Relaxed point defects in SrMg2As2 (P-3m1)

Each is one defect in a periodic cell, named by the atoms that it adds and removes. Nearby atoms may have rearranged, and its site needn't be the most stable one. Unless it was free, the lattice is the bulk crystal's, which may come from another functional.

One interstitial As atom (As21Mg20Sr10, charge -1), relaxed in r2SCAN+rVV10:
51
Lattice="6.6024 -3.8119 7.3839 8.8032 0 -7.3839 4.4016 7.6238 7.3839" pbc="T T T"
Sr 8.805 0.003 -7.36
As 8.343 -0.296 -4.384
Mg 10.989 -1.325 -2.814
Mg 8.745 2.528 -2.813
As 13.234 -2.518 -1.969
As 10.959 1.238 -2.019
As 6.503 1.388 -1.827
Sr 11.018 3.756 -0.059
Sr 4.433 0.016 0.002
Sr 8.815 0.006 -0.035
Sr 13.217 0.01 -0.041
As 10.872 6.308 1.714
As 6.696 -1.246 1.918
As 10.989 -1.228 1.932
As 15.421 -1.053 1.854
As 4.389 2.534 1.934
As 13.207 2.515 1.921
As 8.819 2.553 1.924
Mg 2.14 1.226 2.647
Mg 8.835 -2.543 2.743
Mg 6.615 1.286 2.71
Mg 10.996 1.292 2.746
Mg 15.463 1.367 2.727
Mg 13.152 -2.366 2.758
Mg 13.38 4.936 2.755
Mg 8.8 5.081 2.772
Mg 6.63 -1.256 4.627
Mg 4.376 2.522 4.6
Mg 8.8 2.56 4.624
Mg 10.956 -1.237 4.682
Mg 13.208 2.486 4.672
Mg 17.643 2.554 4.659
Mg 6.612 6.357 4.655
Mg 11.076 6.399 4.722
As 6.6 1.29 5.406
As 10.973 1.298 5.441
As 15.429 1.265 5.434
As 4.424 5.062 5.448
As 8.845 5.106 5.429
As 8.793 -2.539 5.451
As 13.241 4.952 5.563
Sr 8.807 0.034 7.387
Sr 13.204 0.032 7.404
Sr 6.668 3.802 7.359
Sr 11.029 3.808 7.388
Sr 15.399 3.823 7.354
As 6.832 6.242 9.228
As 8.885 2.546 9.331
As 13.221 2.538 9.349
Mg 11.032 1.257 10.138
Mg 8.949 5.069 10.096

One interstitial As atom (As21Mg20Sr10, charge -3), relaxed in r2SCAN+rVV10:
51
Lattice="6.6024 -3.8119 7.3839 8.8032 0 -7.3839 4.4016 7.6238 7.3839" pbc="T T T"
Sr 8.792 0.014 -7.229
As 8.815 0 -3.731
Mg 10.954 -1.241 -2.789
Mg 8.821 2.441 -2.79
As 13.195 -2.533 -1.978
As 6.416 1.394 -1.823
As 11.204 1.359 -1.811
Sr 8.827 -0.012 -0.2
Sr 4.406 -0.008 -0.026
Sr 13.244 0.04 -0.017
Sr 11.005 3.812 -0.025
As 15.418 -1.075 1.758
As 10.812 6.264 1.765
As 6.655 -1.268 1.903
As 11.023 -1.281 1.924
As 8.798 2.5 1.877
As 4.392 2.529 1.961
As 13.202 2.602 1.955
Mg 13.266 -2.571 2.738
Mg 8.821 -2.534 2.709
Mg 6.616 1.258 2.688
Mg 11.008 1.269 2.686
Mg 15.411 1.318 2.697
Mg 8.752 5.056 2.673
Mg 13.202 5.178 2.735
Mg 2.15 1.218 2.751
Mg 6.596 -1.281 4.624
Mg 10.939 -1.245 4.635
Mg 13.21 2.495 4.635
Mg 17.613 2.542 4.647
Mg 8.808 2.556 4.574
Mg 6.599 6.362 4.646
Mg 11.072 6.405 4.572
Mg 4.459 2.566 4.658
As 8.764 -2.546 5.43
As 15.419 1.211 5.377
As 6.655 1.275 5.379
As 10.958 1.294 5.397
As 8.825 5.093 5.366
As 4.416 5.12 5.459
As 13.201 4.89 5.577
Sr 10.988 3.806 7.345
Sr 8.819 0.006 7.37
Sr 13.182 0.021 7.354
Sr 6.646 3.793 7.359
Sr 15.381 3.765 7.351
As 6.805 6.225 9.15
As 8.86 2.515 9.321
As 13.158 2.535 9.336
Mg 11.008 1.254 10.144
Mg 8.88 5.054 10.078

One interstitial As atom (As21Mg20Sr10, charge -2, atomic moments summing to 0.5 μB), relaxed in r2SCAN+rVV10:
51
Lattice="6.6024 -3.8119 7.3839 8.8032 0 -7.3839 4.4016 7.6238 7.3839" pbc="T T T"
Sr 8.807 0.02 -7.281
As 8.809 0 -3.715
Mg 10.977 -1.318 -2.814
Mg 8.75 2.512 -2.813
As 13.21 -2.541 -1.978
As 11.069 1.3 -1.911
As 6.411 1.408 -1.821
Sr 8.803 -0.019 -0.156
Sr 4.412 -0.002 -0.026
Sr 13.215 0.032 -0.04
Sr 11.006 3.815 -0.025
As 15.399 -1.059 1.753
As 6.659 -1.264 1.9
As 11.009 -1.273 1.923
As 4.382 2.531 1.939
As 8.807 2.529 1.884
As 13.194 2.574 1.934
As 10.951 6.323 1.861
Mg 8.818 -2.542 2.716
Mg 2.138 1.222 2.674
Mg 6.609 1.271 2.682
Mg 10.996 1.27 2.7
Mg 15.422 1.336 2.691
Mg 8.808 5.076 2.716
Mg 13.243 -2.494 2.76
Mg 13.267 5.111 2.763
Mg 6.598 -1.272 4.615
Mg 10.921 -1.241 4.644
Mg 4.41 2.546 4.614
Mg 13.2 2.472 4.639
Mg 17.626 2.54 4.633
Mg 8.794 2.558 4.584
Mg 6.606 6.351 4.647
Mg 11.077 6.401 4.66
As 8.758 -2.55 5.432
As 15.428 1.237 5.395
As 6.614 1.279 5.371
As 10.948 1.291 5.403
As 8.833 5.093 5.391
As 4.41 5.092 5.45
As 13.224 4.866 5.579
Sr 6.646 3.779 7.343
Sr 8.804 0.022 7.362
Sr 13.181 0.025 7.368
Sr 11.004 3.794 7.355
Sr 15.415 3.773 7.37
As 6.802 6.215 9.151
As 8.87 2.518 9.315
As 13.204 2.53 9.341
Mg 11.024 1.253 10.134
Mg 8.896 5.051 10.069

One interstitial Sr atom (As20Mg20Sr11, charge +2), relaxed in r2SCAN+rVV10:
51
Lattice="6.6024 -3.8119 7.3839 8.8032 0 -7.3839 4.4016 7.6238 7.3839" pbc="T T T"
Sr 8.808 -0.001 -3.73
Mg 11.223 -1.408 -2.696
Mg 8.801 2.794 -2.704
As 6.594 1.283 -2.029
As 11.009 1.275 -2.015
As 13.303 -2.588 -1.927
Sr 13.233 -0.005 -0.056
Sr 4.412 -0.004 -0.03
Sr 8.768 0.024 0.04
Sr 11.003 3.812 -0.031
As 6.602 -1.27 1.895
As 15.422 -1.278 1.947
As 10.914 -1.226 1.859
As 13.212 2.428 1.872
As 4.507 2.592 1.869
As 8.814 2.55 1.89
As 11.011 6.348 1.951
Mg 12.993 -2.404 2.63
Mg 2.437 1.402 2.646
Mg 13.218 4.825 2.642
Mg 8.778 -2.552 2.714
Mg 6.632 1.264 2.71
Mg 10.979 1.28 2.71
Mg 15.443 1.311 2.703
Mg 8.752 5.057 2.701
Mg 6.636 -1.263 4.601
Mg 10.95 -1.237 4.613
Mg 8.791 2.521 4.601
Mg 13.179 2.496 4.611
Mg 17.642 2.529 4.607
Mg 4.467 2.567 4.615
Mg 6.585 6.358 4.603
Mg 10.782 6.222 4.677
As 8.816 -2.543 5.424
As 6.607 1.255 5.412
As 10.992 1.281 5.408
As 15.408 1.383 5.443
As 8.709 5.032 5.447
As 4.404 5.071 5.433
As 13.2 5.084 5.373
Sr 8.816 0.027 7.335
Sr 6.62 3.768 7.344
Sr 13.211 0.037 7.363
Sr 10.99 3.793 7.376
Sr 15.393 3.81 7.379
As 8.827 2.529 9.297
As 13.21 2.554 9.286
As 6.619 6.341 9.345
Mg 11.027 1.291 10.102
Mg 8.867 5.05 10.085
Sr 11.045 3.789 14.667

As in place of one Sr atom (As21Mg20Sr9, charge -3), loosely relaxed in r2SCAN+rVV10:
50
Lattice="6.6024 -3.8119 7.3839 8.8032 0 -7.3839 4.4016 7.6238 7.3839" pbc="T T T"
Mg 8.783 2.625 -2.776
Mg 11.03 -1.286 -2.563
As 6.589 1.313 -1.981
As 10.927 1.29 -1.955
As 13.263 -2.564 -1.896
Sr 4.214 -0.065 0.014
Sr 8.752 0.046 -0.043
Sr 13.26 0.027 -0.022
Sr 11.015 3.928 -0.003
As 11.061 -1.211 1.826
As 4.354 2.443 1.839
As 6.683 -1.281 1.895
As 8.751 2.566 1.928
As 13.169 2.659 1.926
As 15.367 -1.094 1.977
As 10.813 6.353 2.007
Mg 2.011 1.139 2.541
Mg 13.281 -2.547 2.622
Mg 13.197 5.342 2.559
Mg 8.877 -2.523 2.687
Mg 6.561 1.235 2.701
Mg 10.988 1.331 2.685
Mg 15.375 1.387 2.751
Mg 8.656 5.131 2.799
Mg 11.062 -1.224 4.536
Mg 4.297 2.443 4.525
Mg 8.743 2.555 4.636
Mg 13.164 2.663 4.601
Mg 10.897 6.377 4.632
Mg 6.653 -1.299 4.687
Mg 17.634 2.528 4.695
Mg 6.378 6.442 4.913
As 8.909 -2.407 5.28
As 4.284 4.902 5.281
As 6.554 1.28 5.398
As 10.984 1.316 5.392
As 13.134 5.156 5.427
As 15.344 1.355 5.458
As 8.716 5.079 5.473
Sr 8.745 -0.066 7.349
Sr 13.162 0.016 7.352
Sr 10.983 3.822 7.356
Sr 15.428 3.816 7.387
Sr 6.525 3.962 7.424
As 5.547 6.909 7.899
As 8.828 2.487 9.277
As 13.122 2.544 9.315
As 6.985 6.138 9.712
Mg 10.97 1.177 10.076
Mg 9.107 4.91 10.202

As in place of one Sr atom (As21Mg20Sr9, charge -2, atomic moments summing to 0.4 μB), relaxed in r2SCAN+rVV10:
50
Lattice="6.6024 -3.8119 7.3839 8.8032 0 -7.3839 4.4016 7.6238 7.3839" pbc="T T T"
Mg 10.943 -1.258 -2.771
Mg 8.815 2.536 -2.661
As 13.073 -2.587 -2.056
As 6.649 1.231 -1.945
As 11.009 1.26 -1.924
As 14.864 -2.567 -0.134
Sr 4.373 -0.022 -0.013
Sr 8.816 -0.038 0.003
Sr 13.25 0.018 -0.028
Sr 6.6 3.779 0.004
Sr 11.042 3.849 0.024
As 11.103 -1.282 1.879
As 4.418 2.476 1.901
As 8.809 2.493 1.941
As 6.66 -1.321 1.96
As 13.219 2.56 1.957
As 10.911 6.236 2.029
As 15.507 -1.149 2.109
Mg 13.363 -2.643 2.58
Mg 8.896 -2.56 2.72
Mg 2.197 1.214 2.707
Mg 6.614 1.198 2.744
Mg 11.032 1.251 2.728
Mg 13.188 5.154 2.688
Mg 15.432 1.362 2.784
Mg 8.751 5.033 2.799
Mg 11.129 -1.309 4.565
Mg 4.4 2.51 4.605
Mg 8.804 2.504 4.657
Mg 17.669 2.505 4.669
Mg 13.206 2.563 4.655
Mg 10.949 6.306 4.655
Mg 6.525 6.365 4.702
Mg 6.661 -1.388 4.784
As 8.992 -2.555 5.334
As 11.018 1.244 5.433
As 6.603 1.257 5.417
As 4.389 5.003 5.405
As 15.41 1.282 5.477
As 8.757 5.036 5.506
As 13.182 5.078 5.461
Sr 8.716 -0.15 7.343
Sr 6.557 3.83 7.385
Sr 11.021 3.778 7.403
Sr 15.52 3.796 7.405
As 8.829 2.517 9.299
As 13.204 2.498 9.318
As 6.629 6.326 9.335
Mg 11.003 1.209 10.116
Mg 8.832 5.077 10.075

Sr in place of one As atom (As19Mg20Sr11, charge +1, atomic moments summing to 0.6 μB), loosely relaxed in r2SCAN+rVV10:
50
Lattice="6.6024 -3.8119 7.3839 8.8032 0 -7.3839 4.4016 7.6238 7.3839" pbc="T T T"
Mg 8.722 2.581 -2.934
Mg 10.995 -1.278 -2.737
As 6.566 1.297 -1.961
As 10.883 1.32 -2.041
As 13.261 -2.495 -1.816
Sr 4.379 0.013 0.03
Sr 8.721 0.037 -0.016
Sr 12.754 0.234 -0.024
Sr 6.694 3.816 -0.002
Sr 10.926 3.808 0.003
Sr 13.229 7.166 0.032
As 6.593 -1.262 1.93
As 10.914 -1.239 1.978
As 4.494 2.533 1.977
As 8.809 2.532 1.988
As 13.181 2.574 1.951
As 10.983 6.305 1.975
Mg 2.192 1.258 2.636
Mg 13.148 -2.545 2.7
Mg 15.433 1.296 2.702
Mg 8.772 -2.541 2.765
Mg 6.642 1.262 2.766
Mg 11 1.308 2.798
Mg 8.802 5.066 2.794
Mg 13.185 5.067 2.816
Mg 6.596 -1.275 4.537
Mg 4.393 2.477 4.631
Mg 13.258 2.577 4.649
Mg 10.977 -1.259 4.659
Mg 8.8 2.55 4.687
Mg 17.634 2.53 4.667
Mg 6.623 6.35 4.682
Mg 10.989 6.365 4.667
As 11.076 1.325 5.447
As 15.421 1.285 5.423
As 4.425 4.977 5.452
As 8.798 5.081 5.499
As 13.209 5.104 5.491
As 8.725 -2.502 5.56
As 6.596 1.18 5.565
Sr 9.208 0.201 7.419
Sr 6.65 3.721 7.437
Sr 15.425 3.823 7.422
Sr 11.046 3.856 7.41
Sr 6.566 -1.256 7.705
As 8.913 2.561 9.384
As 13.239 2.553 9.367
As 6.636 6.262 9.375
Mg 11.09 1.258 10.181
Mg 8.834 5.069 10.156

Sr in place of one As atom (As19Mg20Sr11, charge +3), loosely relaxed in r2SCAN+rVV10:
50
Lattice="6.6024 -3.8119 7.3839 8.8032 0 -7.3839 4.4016 7.6238 7.3839" pbc="T T T"
Mg 8.712 2.584 -2.88
Mg 10.99 -1.295 -2.71
As 10.862 1.327 -2.034
As 6.57 1.287 -1.927
As 13.279 -2.501 -1.785
Sr 12.681 0.3 -0.083
Sr 13.251 7.042 -0.054
Sr 4.406 -0.017 0.028
Sr 8.729 0.026 0.002
Sr 6.703 3.83 0.016
Sr 10.923 3.809 0.006
As 6.616 -1.275 1.949
As 13.215 2.553 1.937
As 10.98 -1.243 1.982
As 4.444 2.521 1.964
As 8.812 2.54 1.995
As 11.021 6.343 1.96
Mg 8.8 -2.55 2.778
Mg 2.276 1.215 2.757
Mg 6.635 1.253 2.77
Mg 11.011 1.311 2.802
Mg 15.442 1.436 2.819
Mg 8.809 5.083 2.8
Mg 13.21 5.069 2.828
Mg 13.015 -2.646 2.851
Mg 6.609 -1.282 4.541
Mg 4.41 2.467 4.634
Mg 10.979 -1.233 4.692
Mg 17.661 2.521 4.683
Mg 8.809 2.559 4.681
Mg 13.259 2.588 4.662
Mg 6.64 6.339 4.675
Mg 11.011 6.327 4.693
As 11.103 1.344 5.43
As 15.432 1.287 5.437
As 4.44 4.938 5.423
As 8.813 5.08 5.498
As 13.223 5.098 5.497
As 8.721 -2.494 5.62
As 6.595 1.159 5.612
Sr 9.275 0.262 7.349
Sr 6.666 3.744 7.412
Sr 15.409 3.816 7.424
Sr 11.064 3.865 7.414
Sr 6.526 -1.298 7.679
As 8.891 2.543 9.382
As 13.238 2.553 9.377
As 6.624 6.309 9.382
Mg 11.088 1.252 10.177
Mg 8.833 5.078 10.162

Sr in place of one As atom (As19Mg20Sr11, charge +5), loosely relaxed in r2SCAN+rVV10:
50
Lattice="6.6024 -3.8119 7.3839 8.8032 0 -7.3839 4.4016 7.6238 7.3839" pbc="T T T"
Mg 10.788 -1.398 -2.737
As 13.118 -2.498 -1.97
As 6.45 1.201 -1.955
As 11.007 1.249 -2.027
Mg 8.625 2.403 -1.962
Sr 4.287 -0.058 -0.132
Sr 13.064 0.052 -0.093
Sr 8.699 -0.191 0.032
Sr 11.022 3.884 0.004
As 8.77 2.551 1.711
As 13.097 2.568 1.832
As 6.435 -1.264 1.919
As 10.958 -1.271 1.883
As 4.383 2.539 1.923
As 11.006 6.382 1.863
Mg 6.666 1.288 2.624
Mg 10.913 1.271 2.632
Mg 8.764 5.095 2.639
Mg 8.709 -2.528 2.714
Mg 13.139 5.075 2.714
Mg 12.797 -2.752 2.858
Mg 15.291 2.182 2.879
Sr 17.128 -0.551 3.097
Mg 3.711 0.326 3.184
Mg 8.746 2.587 4.491
Mg 6.532 -1.315 4.587
Mg 10.914 -1.228 4.586
Mg 13.023 2.511 4.606
Mg 10.956 6.253 4.61
Mg 6.616 6.391 4.558
Mg 17.66 2.598 4.693
Mg 4.548 2.66 4.713
As 15.384 1.202 5.28
As 10.914 1.291 5.325
As 8.74 5.059 5.342
As 8.72 -2.524 5.419
As 6.558 1.227 5.37
As 13.098 4.997 5.422
As 4.378 5.117 5.397
Sr 8.882 0.079 7.047
Sr 6.614 3.818 7.257
Sr 10.925 3.812 7.314
Sr 15.347 3.799 7.328
Sr 4.418 7.534 7.314
Sr 13.052 0.089 7.379
As 13.186 2.594 9.242
As 8.807 2.376 9.281
As 6.594 6.258 9.31
Mg 11.125 1.333 10.108
Mg 8.752 4.942 10.078

Sr in place of one As atom (As19Mg20Sr11, charge -1), loosely relaxed in r2SCAN+rVV10:
50
Lattice="6.6024 -3.8119 7.3839 8.8032 0 -7.3839 4.4016 7.6238 7.3839" pbc="T T T"
Mg 8.737 2.573 -2.985
Mg 11.005 -1.253 -2.729
As 6.57 1.305 -1.965
As 10.896 1.334 -2.03
As 13.261 -2.497 -1.846
Sr 8.755 0.035 -0.022
Sr 12.83 0.172 0.041
Sr 6.676 3.81 0.001
Sr 10.949 3.817 0.012
Sr 4.316 0.053 0.056
Sr 13.227 7.245 0.132
As 6.579 -1.254 1.897
As 10.876 -1.219 1.989
As 8.814 2.53 1.984
As 4.552 2.554 2.001
As 13.15 2.586 1.981
As 10.967 6.28 2.003
Mg 2.15 1.29 2.546
Mg 13.207 -2.493 2.604
Mg 15.421 1.217 2.609
Mg 8.757 -2.534 2.747
Mg 6.659 1.272 2.762
Mg 10.989 1.317 2.805
Mg 8.802 5.051 2.803
Mg 13.17 5.058 2.826
Mg 6.589 -1.271 4.505
Mg 4.389 2.48 4.64
Mg 10.979 -1.272 4.655
Mg 8.799 2.539 4.702
Mg 17.625 2.522 4.668
Mg 13.252 2.564 4.658
Mg 6.618 6.357 4.704
Mg 10.975 6.384 4.672
As 15.41 1.278 5.424
As 8.721 -2.503 5.518
As 6.601 1.186 5.529
As 11.055 1.31 5.468
As 4.422 5 5.478
As 8.79 5.078 5.513
As 13.202 5.103 5.499
Sr 11.036 3.841 7.411
Sr 15.459 3.848 7.427
Sr 9.145 0.15 7.513
Sr 6.633 3.692 7.46
Sr 6.587 -1.263 7.594
As 8.951 2.567 9.405
As 13.257 2.557 9.372
As 6.644 6.212 9.395
Mg 11.116 1.263 10.193
Mg 8.836 5.055 10.156

Sr in place of one As atom (As19Mg20Sr11, charge +2, atomic moments summing to 0.3 μB), loosely relaxed in r2SCAN+rVV10:
50
Lattice="6.6024 -3.8119 7.3839 8.8032 0 -7.3839 4.4016 7.6238 7.3839" pbc="T T T"
Mg 8.698 2.609 -2.912
Mg 11.008 -1.286 -2.74
As 10.853 1.338 -2.084
As 6.563 1.296 -1.919
As 13.27 -2.504 -1.801
Sr 12.711 0.332 -0.095
Sr 4.39 -0.011 0.032
Sr 8.731 0.036 -0.011
Sr 6.682 3.829 0.015
Sr 10.927 3.833 -0.005
As 6.621 -1.275 1.942
As 13.175 2.6 1.941
As 10.986 -1.225 1.966
As 4.469 2.512 1.955
As 8.816 2.55 1.991
As 11.031 6.383 1.952
Mg 2.196 1.208 2.624
Mg 8.805 -2.543 2.763
Mg 6.638 1.255 2.766
Mg 11.009 1.326 2.799
Mg 15.382 1.349 2.755
Mg 8.823 5.094 2.786
Mg 13.209 5.089 2.817
Mg 13.034 -2.6 2.854
Mg 6.608 -1.284 4.553
Mg 4.39 2.468 4.597
Mg 10.971 -1.233 4.686
Mg 17.637 2.514 4.669
Mg 8.798 2.555 4.684
Mg 13.243 2.596 4.655
Mg 6.638 6.339 4.654
Mg 11.009 6.346 4.688
As 11.075 1.334 5.443
As 15.408 1.298 5.438
As 4.435 4.951 5.416
As 8.81 5.082 5.489
As 13.218 5.113 5.491
As 8.732 -2.506 5.569
As 6.586 1.166 5.59
Sr 4.519 7.101 7.347
Sr 9.212 0.184 7.373
Sr 6.658 3.727 7.421
Sr 15.415 3.832 7.409
Sr 11.052 3.855 7.411
Sr 6.44 -1.299 7.767
As 8.878 2.513 9.373
As 13.244 2.556 9.358
As 6.665 6.239 9.374
Mg 11.085 1.244 10.157
Mg 8.85 5.041 10.162

Sr in place of one As atom (As19Mg20Sr11, charge +4, atomic moments summing to 0.2 μB), loosely relaxed in r2SCAN+rVV10:
50
Lattice="6.6024 -3.8119 7.3839 8.8032 0 -7.3839 4.4016 7.6238 7.3839" pbc="T T T"
Mg 10.787 -1.395 -2.726
Mg 8.62 2.408 -2.051
As 13.109 -2.504 -1.99
As 11.017 1.248 -2.005
As 6.455 1.213 -1.937
Sr 4.285 -0.047 -0.122
Sr 8.717 -0.161 0.036
Sr 13.13 0.018 -0.035
Sr 11.003 3.9 0.011
As 8.776 2.563 1.752
As 13.081 2.599 1.837
As 6.435 -1.269 1.916
As 10.972 -1.277 1.889
As 4.394 2.523 1.93
As 10.983 6.414 1.884
Mg 6.671 1.293 2.633
Mg 10.921 1.262 2.636
Mg 8.723 -2.529 2.707
Mg 8.76 5.11 2.654
Mg 13.126 5.102 2.712
Mg 13.077 -2.574 2.785
Mg 15.254 1.98 2.826
Sr 17.058 -0.74 2.951
Mg 3.762 0.298 3.226
Mg 8.753 2.591 4.498
Mg 6.529 -1.324 4.581
Mg 10.933 -1.263 4.563
Mg 13.03 2.539 4.606
Mg 10.927 6.307 4.593
Mg 6.594 6.388 4.567
Mg 17.629 2.572 4.678
Mg 4.507 2.68 4.727
As 6.539 1.238 5.35
As 15.376 1.201 5.294
As 10.923 1.28 5.331
As 8.726 -2.527 5.4
As 13.077 5.024 5.429
As 4.373 5.144 5.426
As 8.731 5.067 5.357
Sr 8.842 0.065 7.03
Sr 6.596 3.831 7.279
Sr 10.921 3.809 7.314
Sr 13.061 0.076 7.384
Sr 15.351 3.817 7.359
As 13.164 2.582 9.249
As 8.786 2.347 9.28
As 6.6 6.28 9.321
Mg 11.09 1.312 10.12
Mg 8.735 4.918 10.074
Sr 11.005 3.813 14.749

Mg in place of one As atom (As19Mg21Sr10, charge -1, atomic moments summing to 0.5 μB), loosely relaxed in r2SCAN+rVV10:
50
Lattice="6.6024 -3.8119 7.3839 8.8032 0 -7.3839 4.4016 7.6238 7.3839" pbc="T T T"
Mg 11.008 -1.286 -2.766
Mg 8.754 2.614 -2.774
As 10.98 1.287 -1.985
As 13.197 -2.55 -1.938
As 6.574 1.279 -1.903
Sr 4.389 -0.01 0.015
Sr 8.797 0.017 -0.012
Sr 13.146 0.052 -0.024
Sr 6.63 3.81 0.007
Sr 10.997 3.816 -0.007
Mg 15.432 -1.288 1.731
As 6.614 -1.278 1.949
As 10.96 -1.242 1.932
As 4.489 2.53 1.923
As 8.834 2.54 1.934
As 13.176 2.607 1.947
As 10.994 6.356 1.951
Mg 8.798 -2.544 2.741
Mg 2.281 1.19 2.653
Mg 6.644 1.257 2.739
Mg 11.027 1.289 2.745
Mg 8.82 5.075 2.734
Mg 13.112 -2.542 2.768
Mg 15.358 1.328 2.77
Mg 13.193 5.108 2.751
Mg 10.996 -1.264 4.637
Mg 4.408 2.523 4.604
Mg 8.808 2.543 4.634
Mg 17.603 2.53 4.639
Mg 6.621 6.338 4.622
Mg 10.998 6.365 4.649
Mg 6.608 -1.284 4.717
Mg 13.207 2.571 4.655
As 8.828 -2.567 5.416
As 6.611 1.275 5.429
As 11.017 1.288 5.442
As 4.411 5.051 5.427
As 8.807 5.075 5.449
As 15.397 1.327 5.517
As 13.196 5.106 5.46
Sr 4.453 7.518 7.344
Sr 8.885 -0.001 7.356
Sr 6.624 3.756 7.402
Sr 11.009 3.82 7.403
Sr 15.422 3.845 7.397
As 8.846 2.518 9.332
As 13.225 2.533 9.314
As 6.651 6.251 9.315
Mg 11.03 1.25 10.121
Mg 8.843 5.044 10.136

Mg in place of one As atom (As19Mg21Sr10, charge -3), loosely relaxed in r2SCAN+rVV10:
50
Lattice="6.6024 -3.8119 7.3839 8.8032 0 -7.3839 4.4016 7.6238 7.3839" pbc="T T T"
Mg 11.007 -1.261 -2.766
Mg 8.753 2.581 -2.85
As 10.984 1.301 -1.977
As 13.168 -2.557 -1.948
As 6.563 1.27 -1.891
Sr 4.369 0.009 0.031
Sr 8.799 0.025 -0.014
Sr 13.153 0.024 0.02
Sr 6.629 3.796 -0.004
Sr 11.003 3.802 -0.021
Sr 13.224 7.561 0.025
Mg 15.413 -1.286 1.641
As 10.914 -1.233 1.948
As 8.825 2.525 1.928
As 4.524 2.554 1.934
As 6.6 -1.263 1.979
As 13.17 2.592 1.965
As 10.973 6.286 1.961
Mg 2.246 1.248 2.632
Mg 13.18 -2.534 2.681
Mg 6.646 1.271 2.748
Mg 11.018 1.293 2.747
Mg 15.416 1.275 2.687
Mg 8.812 5.047 2.74
Mg 13.186 5.089 2.747
Mg 8.777 -2.533 2.757
Mg 11.005 -1.287 4.628
Mg 4.408 2.525 4.608
Mg 8.804 2.533 4.647
Mg 17.598 2.533 4.635
Mg 13.233 2.553 4.644
Mg 6.626 6.341 4.639
Mg 10.988 6.377 4.644
Mg 6.595 -1.274 4.809
As 8.83 -2.576 5.426
As 6.608 1.301 5.412
As 11.022 1.284 5.436
As 4.414 5.063 5.423
As 15.405 1.31 5.503
As 8.804 5.07 5.459
As 13.196 5.107 5.458
Sr 8.865 0 7.401
Sr 6.616 3.743 7.42
Sr 11.016 3.822 7.395
Sr 15.443 3.853 7.396
As 13.247 2.544 9.32
As 8.902 2.56 9.33
As 6.644 6.248 9.319
Mg 11.056 1.258 10.115
Mg 8.836 5.059 10.148

Mg in place of one As atom (As19Mg21Sr10, charge -2, atomic moments summing to 0.2 μB), loosely relaxed in r2SCAN+rVV10:
50
Lattice="6.6024 -3.8119 7.3839 8.8032 0 -7.3839 4.4016 7.6238 7.3839" pbc="T T T"
Mg 11.006 -1.274 -2.76
Mg 8.718 2.571 -2.819
As 10.98 1.293 -1.98
As 13.19 -2.55 -1.936
As 6.551 1.262 -1.86
Sr 4.379 -0.011 0.03
Sr 8.795 0.02 -0.002
Sr 13.171 0.032 0.007
Sr 6.646 3.793 0.003
Sr 10.983 3.809 -0.016
Mg 15.427 -1.265 1.697
As 10.946 -1.255 1.938
As 4.483 2.546 1.926
As 8.832 2.525 1.928
As 13.161 2.616 1.947
As 6.611 -1.261 1.965
As 10.977 6.316 1.958
Mg 8.79 -2.541 2.748
Mg 13.173 -2.547 2.748
Mg 2.245 1.21 2.652
Mg 6.64 1.269 2.731
Mg 11.027 1.282 2.743
Mg 15.397 1.308 2.679
Mg 8.82 5.054 2.732
Mg 13.18 5.104 2.753
Mg 11.003 -1.283 4.632
Mg 4.4 2.528 4.604
Mg 8.809 2.534 4.631
Mg 17.599 2.534 4.628
Mg 13.224 2.563 4.633
Mg 6.622 6.342 4.632
Mg 10.988 6.369 4.651
Mg 6.609 -1.275 4.756
As 8.83 -2.571 5.421
As 6.608 1.293 5.403
As 11.028 1.289 5.437
As 4.41 5.062 5.44
As 15.395 1.31 5.478
As 8.802 5.066 5.451
As 13.198 5.105 5.465
Sr 8.878 0.023 7.372
Sr 6.632 3.735 7.414
Sr 11.011 3.839 7.4
Sr 15.435 3.832 7.402
Sr 4.433 7.551 7.39
As 13.233 2.53 9.318
As 8.893 2.567 9.335
As 6.644 6.25 9.322
Mg 11.041 1.261 10.13
Mg 8.853 5.068 10.143
